Relaxed structures from a DFT study of the reaction Si-H* + GaMe3 → Si-GaMe2* + CH4 (ligand exchange on a hydrogen-ended surface) on Si0.5Ge0.5(100)-(2×1), with one H on each dimer atom

They can include metastable forms and reference structures, such as a clean host or a free molecule. Learned potentials proposed many of the starting structures, and made any amorphous part.

A slab (C3GaGe28H33Si28), relaxed in r2SCAN+rVV10 with the first 32 atoms held:
93
Lattice="11.0667 0 0 0 11.0667 0 0 0 27.5" pbc="T T F"
H 3.598 0.842 6.015
H 9.121 0.841 6.005
H 4.704 1.916 6.021
H 10.257 1.954 6.036
H 0.807 3.582 6.037
H 6.372 3.599 6.016
H 1.93 4.685 6.029
H 7.483 4.721 6.046
H 9.133 6.326 6.044
H 3.584 6.371 6
H 4.724 7.489 6.036
H 10.237 7.505 6.044
H 0.831 9.102 6.049
H 6.342 9.119 6.042
H 1.928 10.234 6.016
H 7.467 10.225 6.018
Ge 2.767 0 6.959
Ge 8.3 0 6.959
Si 0 2.767 6.959
Ge 5.533 2.767 6.959
Ge 2.767 5.533 6.959
Si 8.3 5.533 6.959
Si 0 8.3 6.959
Si 5.533 8.3 6.959
Si 1.383 1.383 8.343
Ge 6.917 1.383 8.343
Si 4.15 4.15 8.343
Ge 9.683 4.15 8.343
Si 1.383 6.917 8.343
Si 6.917 6.917 8.343
Ge 4.15 9.683 8.343
Ge 9.683 9.683 8.343
Si 2.724 2.806 9.674
Si 0.05 5.512 9.702
Ge 5.534 5.533 9.72
Ge 2.753 8.279 9.743
Si 8.258 8.304 9.687
Si 5.55 11.047 9.714
Ge 11.064 0.046 9.761
Ge 8.334 2.739 9.787
Ge 4.118 1.384 10.983
Ge 9.664 6.9 10.985
Si 1.364 4.124 11.134
Si 6.935 4.162 11.059
Si 1.395 9.703 11.058
Si 9.716 1.397 11.233
Ge 4.164 6.919 11.22
Ge 6.91 9.67 11.168
Ge 5.536 2.773 12.361
Si 8.282 5.542 12.356
Ge 11.05 8.325 12.363
Si 2.77 11.058 12.356
Si 0.032 2.765 12.586
Ge 2.728 5.487 12.607
Si 5.543 8.307 12.634
Ge 8.339 11.064 12.643
Si 1.466 1.296 13.826
Si 6.991 6.84 13.837
Si 4.092 9.777 13.83
Ge 6.826 1.443 13.939
Ge 4.222 4.074 13.938
Ge 9.628 4.238 13.859
Ge 1.283 6.975 13.917
Si 9.769 9.601 13.92
Si 0.539 10.56 15.027
Si 4.999 0.452 15.115
Ge 3.269 2.176 15.15
Si 6.053 5.087 15.1
Si 10.529 6.046 15.138
Ge 8.799 7.769 15.126
Ge 2.288 8.851 15.107
Ge 7.76 3.339 15.161
H 8.354 0.283 16.376
H 5.342 0.033 16.504
H 10.864 2.787 16.504
H 5.706 5.501 16.492
H 10.875 5.66 16.535
H 0.259 10.93 16.46
H 2.855 2.521 16.585
H 8.145 3.019 16.608
H 8.368 8.122 16.555
H 2.663 8.534 16.562
C 8.494 0.182 17.456
C 10.898 2.595 17.58
H 8.299 10.212 17.732
H 7.732 0.808 17.931
H 0.847 2.782 17.93
Ga 10.291 0.771 18.013
H 10.237 3.329 18.051
H 0.056 9.68 19.158
H 1.32 10.924 19.211
C 0.246 10.746 19.29
H 11.012 11.009 20.309

A slab (C3GaGe28H33Si28), relaxed in r2SCAN+rVV10 with the first 32 atoms held:
93
Lattice="11.0667 0 0 0 11.0667 0 0 0 27.5" pbc="T T F"
H 3.598 0.842 6.015
H 9.121 0.841 6.005
H 4.704 1.916 6.021
H 10.257 1.954 6.036
H 0.807 3.582 6.037
H 6.372 3.599 6.016
H 1.93 4.685 6.029
H 7.483 4.721 6.046
H 9.133 6.326 6.044
H 3.584 6.371 6
H 4.724 7.489 6.036
H 10.237 7.505 6.044
H 0.831 9.102 6.049
H 6.342 9.119 6.042
H 1.928 10.234 6.016
H 7.467 10.225 6.018
Ge 2.767 0 6.959
Ge 8.3 0 6.959
Si 0 2.767 6.959
Ge 5.533 2.767 6.959
Ge 2.767 5.533 6.959
Si 8.3 5.533 6.959
Si 0 8.3 6.959
Si 5.533 8.3 6.959
Si 1.383 1.383 8.343
Ge 6.917 1.383 8.343
Si 4.15 4.15 8.343
Ge 9.683 4.15 8.343
Si 1.383 6.917 8.343
Si 6.917 6.917 8.343
Ge 4.15 9.683 8.343
Ge 9.683 9.683 8.343
Si 2.724 2.808 9.675
Si 0.051 5.512 9.703
Ge 5.533 5.533 9.72
Ge 2.753 8.278 9.741
Si 8.259 8.302 9.689
Si 5.548 11.047 9.714
Ge 11.065 0.046 9.76
Ge 8.334 2.741 9.786
Ge 4.116 1.384 10.984
Ge 9.666 6.899 10.987
Si 1.366 4.128 11.138
Si 6.934 4.163 11.057
Si 1.396 9.702 11.055
Si 9.72 1.402 11.228
Ge 4.159 6.916 11.219
Ge 6.906 9.667 11.168
Ge 5.536 2.776 12.359
Si 8.279 5.542 12.357
Ge 11.055 8.323 12.363
Si 2.766 11.059 12.356
Si 0.041 2.763 12.587
Ge 2.731 5.487 12.62
Si 5.533 8.304 12.633
Ge 8.343 11.063 12.628
Si 1.463 1.287 13.833
Si 6.979 6.837 13.836
Si 4.081 9.772 13.829
Ge 6.833 1.44 13.922
Ge 4.229 4.069 13.949
Ge 9.624 4.228 13.857
Ge 1.298 6.993 13.934
Si 9.783 9.617 13.903
Si 5.008 0.446 15.097
Ge 3.278 2.163 15.146
Si 6.06 5.08 15.114
Si 10.497 6.078 15.093
Ge 8.777 7.805 15.105
Ge 2.266 8.888 15.127
Si 0.506 10.593 15.077
Ge 7.764 3.325 15.162
H 2.665 5.23 16.323
H 0.184 2.81 16.439
H 5.364 0.03 16.486
H 5.725 5.496 16.506
H 10.777 5.724 16.527
H 8.372 8.156 16.544
H 0.156 10.989 16.471
H 2.884 2.486 16.59
H 8.155 2.978 16.604
H 2.67 8.563 16.572
C 2.561 5.358 17.404
C 0.145 2.953 17.522
H 2.736 6.407 17.646
H 10.187 2.785 17.855
H 3.357 4.769 17.87
H 0.775 2.177 17.966
Ga 0.807 4.733 18.05
H 10.27 6.48 19.02
C 10.949 5.746 19.46
H 10.353 5.091 20.098
H 0.592 6.293 20.083

A slab (C3GaGe28H33Si28), relaxed in r2SCAN+rVV10 with the first 32 atoms held:
93
Lattice="11.0667 0 0 0 11.0667 0 0 0 27.5" pbc="T T F"
H 3.598 0.842 6.015
H 9.121 0.841 6.005
H 4.704 1.916 6.021
H 10.257 1.954 6.036
H 0.807 3.582 6.037
H 6.372 3.599 6.017
H 1.93 4.685 6.029
H 7.483 4.721 6.046
H 9.133 6.326 6.044
H 3.584 6.371 6
H 4.724 7.489 6.036
H 10.237 7.505 6.044
H 0.831 9.102 6.049
H 6.342 9.119 6.042
H 1.928 10.234 6.017
H 7.467 10.225 6.018
Ge 2.767 0 6.959
Ge 8.3 0 6.959
Si 0 2.767 6.959
Ge 5.533 2.767 6.959
Ge 2.767 5.533 6.959
Si 8.3 5.533 6.959
Si 0 8.3 6.959
Si 5.533 8.3 6.959
Si 1.383 1.383 8.343
Ge 6.917 1.383 8.343
Si 4.15 4.15 8.343
Ge 9.683 4.15 8.343
Si 1.383 6.917 8.343
Si 6.917 6.917 8.343
Ge 4.15 9.683 8.343
Ge 9.683 9.683 8.343
Si 2.726 2.806 9.675
Si 0.052 5.512 9.701
Ge 5.533 5.533 9.722
Ge 2.754 8.278 9.741
Si 8.258 8.304 9.688
Si 5.55 11.047 9.713
Ge 11.064 0.046 9.761
Ge 8.332 2.74 9.787
Ge 4.118 1.382 10.985
Ge 9.669 6.902 10.982
Si 1.367 4.127 11.134
Si 6.934 4.162 11.062
Si 1.395 9.701 11.055
Si 9.714 1.399 11.232
Ge 4.163 6.92 11.222
Ge 6.907 9.669 11.169
Ge 5.537 2.769 12.366
Si 8.287 5.544 12.351
Ge 11.054 8.324 12.362
Si 2.768 11.055 12.355
Si 0.037 2.764 12.58
Ge 2.726 5.494 12.614
Si 5.536 8.31 12.639
Ge 8.34 11.058 12.641
Si 1.458 1.284 13.82
Ge 9.637 4.242 13.849
Si 7 6.849 13.832
Si 4.08 9.777 13.84
Ge 6.825 1.434 13.943
Ge 4.214 4.065 13.942
Ge 1.285 6.988 13.93
Si 9.782 9.605 13.913
Si 4.989 0.452 15.124
Si 6.076 5.067 15.062
Si 10.527 6.05 15.141
Ge 8.801 7.783 15.128
Ge 2.267 8.875 15.128
Si 0.511 10.589 15.073
Ge 3.25 2.172 15.154
Ge 7.791 3.32 15.16
H 5.695 5.545 16.438
H 5.338 0.027 16.51
H 10.87 5.648 16.536
H 8.365 8.161 16.55
H 0.166 11.005 16.464
H 2.808 2.526 16.58
H 8.198 3 16.605
H 2.665 8.531 16.572
H 5.552 2.712 17.275
H 8.273 5.402 17.85
H 3.372 5.779 18.16
C 5.536 3.034 18.321
H 4.438 7.174 18.413
Ga 5.806 4.983 18.466
H 4.572 2.731 18.733
C 7.631 5.689 18.687
C 4.238 6.145 18.714
H 6.327 2.482 18.832
H 7.648 6.776 18.773
H 8.084 5.268 19.588
H 3.964 6.159 19.774

A slab (C3GaGe28H33Si28), relaxed in r2SCAN+rVV10 with the first 32 atoms held:
93
Lattice="11.0667 0 0 0 11.0667 0 0 0 27.5" pbc="T T F"
H 3.598 0.842 6.015
H 9.121 0.841 6.006
H 4.704 1.916 6.021
H 10.257 1.954 6.036
H 0.807 3.582 6.037
H 6.372 3.599 6.017
H 1.93 4.685 6.029
H 7.483 4.721 6.046
H 9.133 6.326 6.044
H 3.584 6.371 6
H 4.724 7.488 6.036
H 10.237 7.505 6.044
H 0.831 9.102 6.049
H 6.342 9.119 6.042
H 1.928 10.234 6.017
H 7.467 10.225 6.018
Ge 2.767 0 6.959
Ge 8.3 0 6.959
Si 0 2.767 6.959
Ge 5.533 2.767 6.959
Ge 2.767 5.533 6.959
Si 8.3 5.533 6.959
Si 0 8.3 6.959
Si 5.533 8.3 6.959
Si 1.383 1.383 8.343
Ge 6.917 1.383 8.343
Si 4.15 4.15 8.343
Ge 9.683 4.15 8.343
Si 1.383 6.917 8.343
Si 6.917 6.917 8.343
Ge 4.15 9.683 8.343
Ge 9.683 9.683 8.343
Si 2.724 2.807 9.675
Si 0.05 5.512 9.703
Ge 5.533 5.533 9.72
Ge 2.753 8.278 9.741
Si 8.258 8.303 9.689
Si 5.549 11.047 9.714
Ge 11.065 0.045 9.76
Ge 8.334 2.741 9.786
Ge 4.116 1.384 10.985
Ge 9.666 6.899 10.987
Si 1.366 4.127 11.138
Si 6.934 4.163 11.057
Si 1.396 9.702 11.055
Si 9.719 1.401 11.228
Ge 4.16 6.916 11.22
Ge 6.905 9.667 11.169
Ge 5.535 2.776 12.361
Si 8.278 5.543 12.357
Ge 11.054 8.325 12.362
Si 2.766 11.058 12.357
Si 0.041 2.762 12.586
Ge 2.732 5.486 12.619
Si 5.533 8.304 12.635
Ge 8.342 11.063 12.63
Si 1.462 1.286 13.832
Si 6.98 6.837 13.838
Si 4.081 9.772 13.832
Ge 6.832 1.44 13.925
Ge 9.623 4.227 13.855
Ge 1.299 6.993 13.93
Si 9.783 9.616 13.905
Ge 4.228 4.07 13.951
Si 5.005 0.448 15.1
Ge 3.274 2.165 15.146
Si 6.06 5.081 15.116
Si 10.499 6.078 15.086
Ge 8.778 7.803 15.106
Ge 2.266 8.885 15.129
Si 0.506 10.592 15.077
Ge 7.765 3.325 15.164
H 2.679 5.272 16.352
H 5.359 0.036 16.49
H 0.162 2.785 16.476
H 5.724 5.498 16.507
H 10.779 5.726 16.523
H 8.38 8.148 16.549
H 0.156 10.99 16.471
H 2.875 2.489 16.588
H 8.162 2.98 16.605
H 2.668 8.555 16.572
C 2.573 5.341 17.439
C 0.148 2.949 17.558
H 2.785 6.369 17.738
H 10.201 2.768 17.919
H 3.342 4.695 17.872
H 0.805 2.193 17.999
Ga 0.785 4.754 18.027
H 0.002 6.887 19.249
H 9.788 5.659 19.279
C 10.865 5.82 19.351
H 0.107 5.522 20.358

A slab (C2GaGe28H29Si28), relaxed in r2SCAN+rVV10 with the first 32 atoms held:
88
Lattice="11.0667 0 0 0 11.0667 0 0 0 27.5" pbc="T T F"
H 3.598 0.842 6.015
H 9.121 0.841 6.005
H 4.704 1.916 6.021
H 10.257 1.954 6.036
H 0.807 3.582 6.037
H 6.372 3.599 6.017
H 1.93 4.685 6.029
H 7.483 4.721 6.046
H 9.133 6.326 6.044
H 3.584 6.371 6
H 4.724 7.489 6.036
H 10.237 7.505 6.044
H 0.831 9.102 6.049
H 6.342 9.119 6.042
H 1.928 10.234 6.017
H 7.467 10.225 6.018
Ge 2.767 0 6.959
Ge 8.3 0 6.959
Si 0 2.767 6.959
Ge 5.533 2.767 6.959
Ge 2.767 5.533 6.959
Si 8.3 5.533 6.959
Si 0 8.3 6.959
Si 5.533 8.3 6.959
Si 1.383 1.383 8.343
Ge 6.917 1.383 8.343
Si 4.15 4.15 8.343
Ge 9.683 4.15 8.343
Si 1.383 6.917 8.343
Si 6.917 6.917 8.343
Ge 4.15 9.683 8.343
Ge 9.683 9.683 8.343
Si 2.723 2.806 9.677
Si 0.051 5.512 9.702
Ge 5.533 5.534 9.72
Ge 2.755 8.278 9.74
Si 8.259 8.304 9.691
Si 5.551 11.045 9.713
Ge 11.064 0.046 9.761
Ge 8.332 2.741 9.785
Ge 4.118 1.378 10.983
Ge 9.667 6.898 10.986
Si 1.361 4.126 11.138
Si 6.935 4.164 11.057
Si 1.397 9.701 11.053
Si 9.713 1.4 11.23
Ge 4.163 6.922 11.22
Ge 6.908 9.671 11.174
Ge 5.537 2.772 12.355
Si 8.278 5.545 12.355
Ge 11.055 8.326 12.359
Si 2.769 11.053 12.356
Ge 8.341 0.002 12.645
Si 0.025 2.764 12.588
Ge 2.731 5.489 12.608
Si 5.542 8.305 12.642
Si 1.458 1.286 13.819
Si 6.982 6.824 13.839
Si 4.087 9.775 13.84
Ge 6.823 1.455 13.943
Ge 4.244 4.086 13.928
Ge 9.614 4.242 13.863
Ge 1.288 6.981 13.92
Si 9.785 9.608 13.91
Si 4.986 0.467 15.109
Ge 3.257 2.193 15.128
Si 10.524 6.055 15.13
Ge 8.797 7.781 15.108
Ge 2.269 8.869 15.12
Si 0.514 10.588 15.073
Ge 7.741 3.358 15.187
Si 6.018 5.13 15.176
H 5.332 0.064 16.505
H 10.865 5.663 16.53
H 8.401 8.156 16.543
H 0.173 10.996 16.469
H 2.819 2.515 16.565
H 8.172 2.993 16.62
H 2.669 8.516 16.567
H 5.835 8.541 16.905
Ga 5.007 6.125 17.127
H 2.669 5.131 17.183
C 5.624 7.879 17.747
C 3.452 5.251 17.937
H 3.702 4.252 18.298
H 6.555 7.77 18.309
H 4.88 8.348 18.392
H 3.053 5.842 18.762

A slab (C2GaGe28H29Si28), relaxed in r2SCAN+rVV10 with the first 32 atoms held:
88
Lattice="11.0667 0 0 0 11.0667 0 0 0 27.5" pbc="T T F"
H 3.598 0.842 6.015
H 9.121 0.841 6.005
H 4.704 1.916 6.021
H 10.257 1.954 6.036
H 0.807 3.582 6.037
H 6.372 3.599 6.017
H 1.93 4.685 6.029
H 7.483 4.721 6.046
H 9.133 6.326 6.044
H 3.584 6.371 6
H 4.724 7.489 6.036
H 10.237 7.505 6.044
H 0.831 9.102 6.049
H 6.342 9.119 6.042
H 1.928 10.234 6.017
H 7.467 10.225 6.018
Ge 2.767 0 6.959
Ge 8.3 0 6.959
Si 0 2.767 6.959
Ge 5.533 2.767 6.959
Ge 2.767 5.533 6.959
Si 8.3 5.533 6.959
Si 0 8.3 6.959
Si 5.533 8.3 6.959
Si 1.383 1.383 8.343
Ge 6.917 1.383 8.343
Si 4.15 4.15 8.343
Ge 9.683 4.15 8.343
Si 1.383 6.917 8.343
Si 6.917 6.917 8.343
Ge 4.15 9.683 8.343
Ge 9.683 9.683 8.343
Si 2.724 2.807 9.675
Si 0.051 5.512 9.702
Ge 5.533 5.534 9.721
Ge 2.754 8.279 9.741
Si 8.259 8.303 9.689
Si 5.551 11.044 9.713
Ge 11.064 0.047 9.761
Ge 8.332 2.742 9.786
Ge 4.118 1.38 10.98
Ge 9.667 6.899 10.987
Si 1.366 4.129 11.135
Si 6.934 4.164 11.059
Si 1.395 9.702 11.055
Si 9.714 1.401 11.229
Ge 4.161 6.922 11.221
Ge 6.906 9.666 11.172
Ge 5.534 2.771 12.356
Si 8.279 5.545 12.358
Ge 11.054 8.325 12.363
Si 2.767 11.059 12.353
Si 0.034 2.768 12.581
Ge 2.729 5.493 12.614
Si 5.538 8.303 12.645
Ge 8.339 11.063 12.637
Si 1.458 1.291 13.819
Si 6.982 6.825 13.847
Si 4.082 9.78 13.834
Ge 6.826 1.446 13.934
Ge 4.241 4.084 13.93
Ge 9.63 4.245 13.854
Ge 1.287 6.987 13.932
Si 9.78 9.61 13.909
Si 4.99 0.465 15.107
Ge 3.259 2.192 15.132
Si 10.521 6.057 15.139
Ge 8.792 7.787 15.116
Ge 2.264 8.886 15.12
Si 0.507 10.597 15.068
Ge 7.764 3.343 15.16
Si 6.037 5.095 15.16
H 5.337 0.049 16.499
H 10.858 5.659 16.538
H 8.373 8.168 16.545
H 0.165 11.007 16.463
H 2.832 2.526 16.572
H 8.186 2.982 16.597
H 2.666 8.56 16.57
H 2.861 5.926 16.916
Ga 5.389 5.796 17.359
C 3.479 5.719 17.792
H 3.24 4.703 18.124
H 7.741 6.153 18.368
H 3.211 6.409 18.593
C 6.72 6.379 18.671
H 6.633 7.462 18.8
H 6.521 5.919 19.642

A slab (C2GaGe28H29Si28), relaxed in r2SCAN+rVV10 with the first 32 atoms held:
88
Lattice="11.0667 0 0 0 11.0667 0 0 0 27.5" pbc="T T F"
H 3.598 0.842 6.015
H 9.121 0.841 6.005
H 4.704 1.916 6.021
H 10.257 1.954 6.036
H 0.807 3.582 6.037
H 6.372 3.599 6.017
H 1.93 4.685 6.029
H 7.483 4.721 6.046
H 9.133 6.326 6.044
H 3.584 6.371 6
H 4.724 7.489 6.036
H 10.237 7.505 6.044
H 0.831 9.102 6.049
H 6.342 9.119 6.042
H 1.928 10.234 6.017
H 7.467 10.225 6.018
Ge 2.767 0 6.959
Ge 8.3 0 6.959
Si 0 2.767 6.959
Ge 5.533 2.767 6.959
Ge 2.767 5.533 6.959
Si 8.3 5.533 6.959
Si 0 8.3 6.959
Si 5.533 8.3 6.959
Si 1.383 1.383 8.343
Ge 6.917 1.383 8.343
Si 4.15 4.15 8.343
Ge 9.683 4.15 8.343
Si 1.383 6.917 8.343
Si 6.917 6.917 8.343
Ge 4.15 9.683 8.343
Ge 9.683 9.683 8.343
Si 2.724 2.806 9.676
Si 0.052 5.512 9.702
Ge 5.533 5.534 9.721
Ge 2.754 8.278 9.741
Si 8.258 8.303 9.689
Si 5.55 11.045 9.714
Ge 11.064 0.046 9.761
Ge 8.332 2.741 9.785
Ge 4.117 1.379 10.984
Ge 9.667 6.898 10.984
Si 1.366 4.127 11.137
Si 6.934 4.164 11.058
Si 1.396 9.702 11.055
Si 9.713 1.4 11.229
Ge 4.163 6.922 11.221
Ge 6.906 9.667 11.172
Ge 5.537 2.772 12.359
Si 8.28 5.546 12.354
Ge 11.051 8.326 12.358
Si 2.769 11.054 12.358
Si 0.03 2.765 12.583
Ge 2.732 5.491 12.612
Si 5.54 8.305 12.644
Ge 8.339 11.063 12.639
Si 1.458 1.288 13.819
Si 6.983 6.826 13.839
Si 4.083 9.775 13.844
Ge 6.823 1.444 13.937
Ge 4.242 4.084 13.937
Ge 9.621 4.24 13.856
Ge 1.284 6.985 13.919
Si 9.781 9.609 13.911
Si 4.987 0.465 15.114
Ge 3.255 2.191 15.136
Si 10.521 6.054 15.129
Ge 8.792 7.782 15.11
Ge 2.262 8.873 15.12
Si 0.509 10.592 15.07
Ge 7.754 3.341 15.169
Si 6.045 5.113 15.165
H 5.337 0.061 16.508
H 10.864 5.661 16.529
H 8.381 8.151 16.545
H 0.168 11.001 16.466
H 2.817 2.521 16.572
H 8.183 2.979 16.604
H 2.651 8.525 16.569
H 5.567 8.414 16.88
Ga 5.259 5.885 17.296
C 5.475 7.777 17.76
H 3.277 4.609 18.191
H 6.395 7.886 18.343
H 4.719 3.632 18.434
H 4.646 8.128 18.376
C 4.328 4.647 18.494
H 4.365 4.992 19.528

A slab (C2GaGe28H29Si28), relaxed in r2SCAN+rVV10 with the first 32 atoms held:
88
Lattice="11.0667 0 0 0 11.0667 0 0 0 27.5" pbc="T T F"
H 3.598 0.842 6.015
H 9.121 0.841 6.006
H 4.704 1.916 6.021
H 10.257 1.954 6.036
H 0.807 3.582 6.037
H 6.372 3.599 6.017
H 1.93 4.685 6.029
H 7.483 4.721 6.046
H 9.133 6.326 6.044
H 3.584 6.371 6
H 4.724 7.488 6.036
H 10.237 7.505 6.044
H 0.831 9.102 6.049
H 6.342 9.119 6.042
H 1.928 10.234 6.017
H 7.467 10.225 6.018
Ge 2.767 0 6.959
Ge 8.3 0 6.959
Si 0 2.767 6.959
Ge 5.533 2.767 6.959
Ge 2.767 5.533 6.959
Si 8.3 5.533 6.959
Si 0 8.3 6.959
Si 5.533 8.3 6.959
Si 1.383 1.383 8.343
Ge 6.917 1.383 8.343
Si 4.15 4.15 8.343
Ge 9.683 4.15 8.343
Si 1.383 6.917 8.343
Si 6.917 6.917 8.343
Ge 4.15 9.683 8.343
Ge 9.683 9.683 8.343
Si 2.725 2.806 9.675
Si 0.051 5.511 9.701
Ge 5.533 5.535 9.721
Ge 2.753 8.279 9.741
Si 8.258 8.302 9.69
Si 5.552 11.046 9.713
Ge 11.064 0.046 9.761
Ge 8.332 2.741 9.786
Ge 4.12 1.382 10.981
Ge 9.664 6.896 10.985
Si 1.366 4.128 11.135
Si 6.934 4.164 11.059
Si 1.395 9.702 11.055
Si 9.714 1.4 11.229
Ge 4.161 6.922 11.221
Ge 6.906 9.666 11.172
Ge 5.534 2.775 12.359
Si 8.279 5.543 12.359
Ge 11.051 8.323 12.357
Si 2.768 11.059 12.351
Si 0.037 2.764 12.581
Ge 2.727 5.496 12.613
Si 5.532 8.308 12.644
Ge 8.344 11.058 12.637
Si 1.451 1.277 13.813
Si 6.99 6.842 13.842
Si 4.072 9.778 13.84
Ge 6.826 1.437 13.927
Ge 4.225 4.079 13.941
Ge 9.632 4.238 13.857
Ge 1.281 6.99 13.927
Si 9.798 9.616 13.908
Si 4.988 0.462 15.105
Ge 3.25 2.18 15.13
Si 6.062 5.08 15.108
Si 10.52 6.056 15.136
Ge 8.799 7.794 15.114
Ge 2.244 8.89 15.125
Si 0.492 10.625 15.114
Ge 7.769 3.325 15.155
H 5.34 0.052 16.498
H 5.718 5.488 16.503
H 10.86 5.663 16.536
H 8.366 8.155 16.544
H 2.835 2.52 16.572
H 8.163 2.98 16.602
H 2.658 8.534 16.566
H 10.97 2.812 16.879
Ga 10.875 0.268 17.303
C 10.957 2.171 17.762
H 0.814 2.354 18.319
H 10.12 2.458 18.401
H 10.64 9.022 18.42
H 9.12 9.912 18.426
C 10.2 10.007 18.575
H 10.367 10.322 19.606

A slab (C2GaGe28H29Si28), relaxed in r2SCAN+rVV10 with the first 32 atoms held:
88
Lattice="11.0667 0 0 0 11.0667 0 0 0 27.5" pbc="T T F"
H 3.598 0.842 6.015
H 9.121 0.841 6.006
H 4.704 1.916 6.021
H 10.257 1.954 6.036
H 0.807 3.582 6.037
H 6.372 3.599 6.017
H 1.93 4.685 6.029
H 7.483 4.721 6.046
H 9.133 6.326 6.044
H 3.584 6.371 6
H 4.724 7.488 6.036
H 10.237 7.505 6.044
H 0.831 9.102 6.049
H 6.342 9.119 6.042
H 1.928 10.234 6.017
H 7.467 10.225 6.018
Ge 2.767 0 6.959
Ge 8.3 0 6.959
Si 0 2.767 6.959
Ge 5.533 2.767 6.959
Ge 2.767 5.533 6.959
Si 8.3 5.533 6.959
Si 0 8.3 6.959
Si 5.533 8.3 6.959
Si 1.383 1.383 8.343
Ge 6.917 1.383 8.343
Si 4.15 4.15 8.343
Ge 9.683 4.15 8.343
Si 1.383 6.917 8.343
Si 6.917 6.917 8.343
Ge 4.15 9.683 8.343
Ge 9.683 9.683 8.343
Si 2.724 2.806 9.676
Si 0.052 5.512 9.702
Ge 5.533 5.534 9.721
Ge 2.753 8.279 9.741
Si 8.258 8.303 9.689
Si 5.55 11.045 9.714
Ge 11.064 0.046 9.761
Ge 8.332 2.741 9.786
Ge 4.117 1.379 10.984
Ge 9.667 6.898 10.983
Si 1.367 4.127 11.137
Si 6.934 4.164 11.059
Si 1.396 9.702 11.056
Si 9.714 1.4 11.23
Ge 4.163 6.922 11.221
Ge 6.905 9.666 11.171
Ge 5.536 2.771 12.359
Si 8.28 5.546 12.354
Ge 11.05 8.326 12.359
Si 2.768 11.055 12.359
Si 0.032 2.766 12.583
Ge 2.731 5.492 12.614
Si 5.538 8.305 12.644
Ge 8.338 11.062 12.637
Si 1.458 1.29 13.821
Si 6.983 6.826 13.837
Si 4.081 9.775 13.844
Ge 6.823 1.441 13.935
Ge 4.242 4.083 13.938
Ge 9.623 4.24 13.854
Ge 1.283 6.985 13.921
Si 9.779 9.609 13.91
Si 4.989 0.463 15.115
Ge 3.257 2.19 15.139
Si 10.519 6.055 15.129
Ge 8.79 7.783 15.11
Ge 2.258 8.876 15.121
Si 0.507 10.594 15.069
Ge 7.756 3.338 15.162
Si 6.048 5.11 15.159
H 5.341 0.056 16.508
H 10.861 5.661 16.529
H 8.375 8.151 16.544
H 0.164 11.002 16.465
H 2.824 2.523 16.576
H 8.181 2.979 16.599
H 2.643 8.532 16.57
H 5.443 8.358 16.919
Ga 5.341 5.814 17.339
C 5.433 7.716 17.801
H 6.364 7.891 18.35
H 3.573 4.348 18.393
H 4.604 8.007 18.449
H 5.119 3.509 18.467
C 4.641 4.481 18.592
H 4.75 4.809 19.627
